Relaxed surfaces of TaGe2 (P6222)

Miller indices refer to the conventional cell with roughly a = 4.9 Å, c = 6.7 Å. A slab's termination, or an adsorbate's site, needn't be the most stable one. Unless it was free, the lattice is the bulk crystal's, which may come from another functional.

A (11-20) slab (30 Ge and 15 Ta atoms), relaxed in PBEsol with the first 18 atoms held:
45
Lattice="6.7313 0 0 0 8.5581 0 0 0 26.0368" pbc="T T F"
Ta 0 0 11.175
Ge 0 2.875 11.175
Ge 0 5.683 11.175
Ge 4.488 0.702 12.43
Ta 2.244 2.14 12.411
Ge 4.488 3.577 12.391
Ge 2.244 4.981 12.391
Ta 4.488 6.419 12.411
Ge 2.244 7.856 12.43
Ge 0 1.404 13.646
Ta 0 4.279 13.646
Ge 0 7.154 13.646
Ge 2.244 0.702 14.862
Ta 4.488 2.14 14.881
Ge 2.244 3.577 14.901
Ge 4.488 4.981 14.901
Ta 2.244 6.419 14.881
Ge 4.488 7.856 14.862
Ge 4.52 0.587 7.428
Ge 4.52 3.596 7.434
Ge 2.212 4.962 7.434
Ge 2.212 7.971 7.428
Ta 2.385 2.162 7.742
Ta 4.346 6.396 7.742
Ge 6.668 1.552 8.487
Ge 0.064 7.006 8.487
Ta 0 4.279 8.75
Ge 2.211 0.656 9.9
Ta 4.457 2.143 9.932
Ta 2.274 6.416 9.932
Ge 4.52 7.902 9.9
Ge 2.244 3.607 9.997
Ge 4.487 4.951 9.997
Ge 6.674 2.881 16.133
Ge 0.057 5.678 16.133
Ta 0 0 16.213
Ta 2.273 2.132 17.179
Ta 4.458 6.426 17.179
Ge 4.488 0.712 17.456
Ge 4.44 3.608 17.529
Ge 2.291 4.95 17.529
Ge 2.243 7.846 17.456
Ta 0 4.279 18.415
Ge 0.101 1.642 18.598
Ge 6.631 6.916 18.598
